Relaxed structures: Pnma SrTa2O6(100) on I-42d CuInS2(110)

2 cells of SrTa2O6(100) on 2 of CuInS2(110), with [010] along [1-10]; the film is strained by +2.0% and −1.0% in the plane and +0.3% along its normal. The learned potential PET-MAD placed the film on the substrate, for up to three pairs of terminations. DFT then relaxed up to 6 Å on each side of the interface, with the rest of the substrate held and the rest of the film rigid, and the same atoms of each slab alone.

The interface (24 Cu, 24 In, 96 O, 48 S, 16 Sr and 32 Ta atoms), relaxed in r2SCAN+rVV10:
240
Lattice="4.4591 6.3681 0 -9.0945 6.3681 0 0 0 60.48" pbc="T T F"
S 1.046 3.769 7.753
S -1.272 10.137 7.753
S -1.075 0.843 7.877
S -3.393 7.211 7.877
In -5.427 5.997 8.485
In 1.35 5.997 8.485
Cu -0.854 2.984 8.553
Cu -3.172 9.352 8.553
Cu -4.719 3.312 9.735
Cu 2.058 3.312 9.735
S -2.435 3.916 9.822
S -4.753 10.284 9.822
In -9.027 6.399 9.902
In -2.251 6.399 9.902
S -6.765 7.344 10.042
S 0.012 7.344 10.042
S -5.639 4.064 11.728
S 1.138 4.064 11.728
In -1.183 3.179 11.837
Cu -5.688 6.367 11.837
Cu 1.089 6.367 11.837
In -3.501 9.547 11.837
S -3.504 7.072 11.962
S 3.273 7.072 11.962
S -6.908 7.072 13.674
S -0.131 7.072 13.674
Cu 0 0 13.786
In -4.547 3.184 13.786
In 2.229 3.184 13.786
Cu -2.318 6.368 13.786
S -2.231 4.072 13.899
S -4.549 10.441 13.899
S -1.072 0.888 15.617
S -3.39 7.256 15.617
Cu -1.159 3.184 15.73
In -5.706 6.368 15.73
In 1.071 6.368 15.73
Cu -3.477 9.552 15.73
S 1.028 3.888 15.843
S -1.29 10.256 15.843
S -2.36 3.888 17.561
S -4.678 10.256 17.561
In 0 0 17.674
Cu -4.547 3.184 17.674
Cu 2.23 3.184 17.674
In -2.318 6.368 17.674
S -6.778 7.256 17.786
S -0.001 7.257 17.786
S -5.619 4.072 19.504
S 1.157 4.073 19.504
In -1.159 3.184 19.617
Cu -5.706 6.368 19.617
Cu 1.071 6.368 19.617
In -3.477 9.552 19.617
S -3.519 7.072 19.73
S 3.257 7.072 19.73
S -6.908 7.072 21.448
S -0.131 7.072 21.448
Cu 0 0 21.561
In -4.547 3.184 21.561
In 2.23 3.184 21.561
Cu -2.318 6.368 21.561
S -2.231 4.072 21.673
S -4.549 10.441 21.673
S -1.072 0.888 23.391
S -3.39 7.256 23.391
Cu -1.159 3.184 23.504
In -5.706 6.368 23.504
In 1.071 6.368 23.504
Cu -3.477 9.552 23.504
S 1.028 3.888 23.617
S -1.29 10.256 23.617
S -2.383 3.909 25.299
S -4.69 10.26 25.324
Cu -6.865 9.525 25.441
In -0.002 0.007 25.462
Cu -4.561 3.202 25.456
In -2.327 6.39 25.468
S -6.766 7.238 25.578
S -0.011 7.278 25.563
S 1.125 4.144 27.208
In -1.156 3.174 27.314
S -5.625 4.103 27.298
In -3.476 9.582 27.376
Cu -5.721 6.407 27.488
Cu 0.976 6.441 27.462
S -3.523 7.099 27.537
S 3.203 7.075 27.498
In -0.115 9.18 29.111
In -6.71 9.588 29.089
Cu -2.101 6.382 29.153
S -6.973 7.174 29.239
Cu -4.605 12.655 29.195
S -2.389 4.077 29.273
S 0.057 6.838 29.494
S -4.449 10.414 29.478
O -5.189 3.688 31.014
O 1.538 3.676 31.029
O -0.749 0.557 31.091
O -3.027 6.95 31.076
Sr -5.308 6.164 31.313
Sr -0.819 2.963 31.427
O -5.332 10.868 32.523
Ta -4.45 3.166 32.636
Ta -2.16 6.45 32.579
O -0.745 7.738 32.557
Ta -6.749 9.554 32.629
Ta -4.589 12.657 32.585
O 0.988 1.724 32.794
O -3.543 4.915 32.763
O -2.723 2.351 33.094
O -0.865 4.994 33.074
O -7.253 5.524 33.064
O -5.422 8.177 33.076
O 1.661 4.071 34.143
O 3.479 6.64 34.139
O -2.88 7.267 34.132
O -1.054 9.855 34.155
Ta -0.099 4.713 34.809
O 0.753 6.617 34.806
Ta -4.624 7.895 34.815
Ta 2.148 7.932 34.817
O -3.794 9.81 34.798
Ta -2.411 11.147 34.796
O -0.766 2.929 34.952
O -5.311 6.123 34.956
Sr 3.341 4.808 35.993
Sr -1.207 8.002 35.987
O -3.309 2.648 36.103
O -1.37 5.435 36.101
O -7.859 5.841 36.1
O -5.91 8.622 36.101
O 0.917 4.429 36.64
O 2.869 7.215 36.636
O -3.63 7.613 36.64
O -1.678 10.399 36.636
Sr 0.758 1.874 36.819
Sr -3.789 5.058 36.819
O 0.287 6.951 37.808
O -4.26 10.135 37.808
Ta -2.582 1.896 37.945
Ta -7.129 5.08 37.945
Ta -0.344 5.152 37.936
Ta -4.891 8.336 37.936
O -1.221 3.25 37.978
O -5.768 6.434 37.978
O -3.902 3.193 38.722
O -2.082 5.777 38.726
O -8.449 6.377 38.722
O -6.63 8.961 38.726
O 0.602 4.787 39.55
O 2.421 7.366 39.543
O -3.945 7.971 39.55
O -2.126 10.55 39.543
Ta -0.306 0.367 40.332
Ta 1.913 3.483 40.324
Ta -4.853 3.551 40.332
O 3.28 4.842 40.299
Ta -2.634 6.667 40.324
O -1.268 8.026 40.299
O 0.33 2.173 40.463
O -4.218 5.357 40.463
Sr 0.714 6.646 41.448
Sr -3.834 9.83 41.448
O -3.589 2.836 41.634
O -1.639 5.621 41.635
O -8.137 6.02 41.634
O -6.186 8.805 41.635
O 1.175 4.248 42.154
O 3.126 7.032 42.156
O -3.372 7.432 42.154
O -1.422 10.216 42.156
Sr -1.174 3.221 42.331
Sr -5.721 6.405 42.331
O -0.79 7.694 43.327
O -5.337 10.878 43.327
O 0.802 1.845 43.495
Ta 2.164 3.195 43.462
O -3.746 5.029 43.495
Ta 4.388 6.308 43.455
Ta -2.383 6.379 43.462
Ta -0.16 9.492 43.455
O -2.878 2.502 44.24
O -1.062 5.081 44.237
O -7.425 5.686 44.24
O -5.609 8.265 44.237
O 1.626 4.091 45.065
O 3.439 6.673 45.067
O -2.921 7.275 45.065
O -1.108 9.857 45.067
Ta -0.107 4.73 45.847
O 0.765 6.618 45.812
Ta -4.654 7.914 45.847
Ta 2.133 7.983 45.841
O -3.782 9.802 45.812
Ta -2.414 11.166 45.841
O -0.745 2.921 45.98
O -5.292 6.105 45.98
Sr 3.33 4.816 46.965
Sr -1.218 8 46.965
O -3.325 2.656 47.149
O -1.373 5.44 47.148
O -7.872 5.84 47.149
O -5.921 8.624 47.148
O 0.911 4.428 47.68
O 2.855 7.22 47.678
O -3.637 7.612 47.68
O -1.692 10.404 47.678
Sr 0.75 1.875 47.793
Sr -3.797 5.059 47.793
O 0.316 6.93 48.82
O -4.231 10.114 48.82
Ta -2.592 1.945 48.981
O -1.175 3.222 48.979
Ta -7.139 5.129 48.981
Ta -0.369 5.17 48.97
O -5.722 6.406 48.979
Ta -4.916 8.354 48.97
O -3.895 3.237 49.626
O -2.116 5.739 49.631
O -8.442 6.421 49.626
O -6.663 8.923 49.631
O 0.374 4.91 50.749
O 2.206 7.556 50.746
O -4.173 8.094 50.749
O -2.341 10.741 50.746
O 3.082 4.968 50.813
O -1.466 8.152 50.813
Ta -0.492 0.367 51.131
Ta 1.69 3.48 51.132
Ta -5.039 3.551 51.131
Ta -2.857 6.664 51.132
O 0.301 2.158 51.246
O -4.246 5.342 51.246
Sr 0.24 6.954 52.302
Sr -4.308 10.139 52.302
O -2.052 6.376 52.712
O -0.009 9.305 52.721
O -6.599 9.56 52.712
O -4.556 12.489 52.721

The strained slab of Pnma SrTa2O6(100) alone (96 O, 16 Sr and 32 Ta atoms), relaxed in r2SCAN+rVV10:
144
Lattice="4.4591 6.3681 0 -9.0945 6.3681 0 0 0 35.84" pbc="T T F"
O -0.481 0.582 7.097
O 1.561 3.52 7.104
O -5.028 3.765 7.097
O -2.986 6.703 7.104
Sr -0.728 2.929 7.483
Sr -5.275 6.112 7.483
O -0.77 7.713 8.535
O -5.317 10.897 8.535
Ta -4.464 3.131 8.68
Ta -9.012 6.315 8.68
Ta -2.182 6.397 8.68
Ta -6.729 9.582 8.68
O 0.98 1.739 8.998
O -3.567 4.923 8.998
O -2.689 2.336 9.073
O -0.852 4.974 9.067
O -7.236 5.52 9.073
O -5.399 8.159 9.067
O 1.654 4.152 10.181
O 3.417 6.636 10.186
O -2.893 7.336 10.181
O -1.131 9.82 10.186
Ta -0.102 4.721 10.842
O 0.694 6.665 10.826
Ta -4.65 7.905 10.842
Ta 2.118 7.947 10.835
O -3.853 9.849 10.826
Ta -2.429 11.131 10.835
O -0.794 2.954 10.982
O -5.341 6.139 10.982
Sr 3.318 4.829 12.045
Sr -1.229 8.013 12.045
O -3.331 2.668 12.132
O -1.388 5.452 12.13
O -7.878 5.852 12.132
O -5.935 8.636 12.13
O 0.893 4.444 12.667
O 2.845 7.231 12.664
O -3.654 7.628 12.667
O -1.702 10.415 12.664
Sr 0.734 1.889 12.846
Sr -3.813 5.073 12.846
O 0.263 6.967 13.835
O -4.284 10.151 13.835
Ta -2.606 1.912 13.973
O -1.245 3.266 14.006
Ta -7.153 5.096 13.973
Ta -0.368 5.168 13.964
O -5.792 6.45 14.006
Ta -4.916 8.352 13.964
O -3.926 3.209 14.749
O -8.473 6.393 14.749
O -2.107 5.792 14.753
O -6.654 8.976 14.753
O 0.578 4.802 15.577
O 2.397 7.382 15.571
O -3.969 7.986 15.577
O -2.15 10.566 15.571
O 3.256 4.858 16.326
O -1.292 8.042 16.326
Ta -0.33 0.383 16.359
Ta 1.889 3.499 16.351
Ta -4.877 3.567 16.359
Ta -2.659 6.683 16.351
O 0.305 2.188 16.491
O -4.242 5.372 16.491
Sr 0.689 6.662 17.475
Sr -3.858 9.846 17.475
O -3.613 2.852 17.661
O -1.663 5.637 17.662
O -8.161 6.036 17.661
O -6.211 8.821 17.662
O 1.151 4.264 18.182
O 3.102 7.048 18.184
O -3.397 7.448 18.182
O -1.446 10.232 18.184
Sr -1.198 3.236 18.359
Sr -5.745 6.42 18.359
O -0.814 7.709 19.354
O -5.361 10.893 19.354
O 0.777 1.86 19.523
Ta 2.14 3.21 19.489
O -3.77 5.044 19.523
Ta 4.363 6.324 19.482
Ta -2.407 6.394 19.489
Ta -0.184 9.508 19.482
O -2.902 2.518 20.267
O -1.086 5.097 20.264
O -7.449 5.702 20.267
O -5.633 8.281 20.264
O 1.602 4.107 21.092
O 3.415 6.688 21.094
O -2.945 7.291 21.092
O -1.132 9.872 21.094
O 0.741 6.634 21.839
O -3.806 9.818 21.839
Ta -0.131 4.745 21.874
Ta -4.678 7.929 21.874
Ta 2.109 7.998 21.869
Ta -2.438 11.182 21.869
O -0.769 2.937 22.008
O -5.316 6.121 22.008
Sr 3.306 4.832 22.992
Sr -1.242 8.016 22.992
O -3.349 2.672 23.176
O -1.397 5.456 23.175
O -7.896 5.856 23.176
O -5.945 8.64 23.175
O 0.886 4.443 23.707
O 2.831 7.236 23.705
O -3.661 7.627 23.707
O -1.716 10.419 23.705
Sr 0.726 1.89 23.821
Sr -3.821 5.074 23.821
O 0.292 6.946 24.848
O -4.255 10.13 24.848
Ta -2.616 1.961 25.009
O -1.199 3.237 25.007
Ta -7.163 5.145 25.009
Ta -0.393 5.186 24.997
O -5.746 6.421 25.007
Ta -4.94 8.37 24.997
O -3.919 3.252 25.654
O -2.14 5.755 25.659
O -8.467 6.436 25.654
O -6.687 8.939 25.659
O 0.35 4.925 26.776
O 3.058 4.984 26.84
O 2.182 7.572 26.773
O -4.197 8.109 26.776
O -1.49 8.168 26.84
O -2.366 10.756 26.773
Ta -0.516 0.383 27.158
Ta 1.666 3.496 27.16
Ta -5.063 3.567 27.158
Ta -2.881 6.68 27.16
O 0.277 2.173 27.273
O -4.271 5.357 27.273
Sr 0.215 6.97 28.33
Sr -4.332 10.154 28.33
O -2.076 6.392 28.74
O -0.033 9.321 28.749
O -6.623 9.576 28.74
O -4.581 12.505 28.749
